Relaxed crystal structures

Fe9Ga2O12 (P-1), relaxed in r2SCAN+U:
{"group": "P-1", "cell": {"a": 6.141, "b": 6.725, "c": 6.727, "alpha": 72.3, "beta": 64.09, "gamma": 77.17}, "sites": [["Fe", "1a", 0, 0, 0], ["Fe", "2i", 0.0843, 0.325, 0.1704], ["Fe", "2i", 0.1729, 0.6799, 0.3333], ["Fe", "2i", 0.2661, 0.9965, 0.48], ["Fe", "2i", 0.3379, 0.3183, 0.6813], ["Ga", "2i", 0.4175, 0.6709, 0.8372], ["O", "2i", 0.07, 0.6583, 0.0711], ["O", "2i", 0.0835, 0.9991, 0.2648], ["O", "2i", 0.2318, 0.347, 0.4102], ["O", "2i", 0.3009, 0.6595, 0.6003], ["O", "2i", 0.3854, 0.9738, 0.748], ["O", "2i", 0.4553, 0.3594, 0.9195]]}
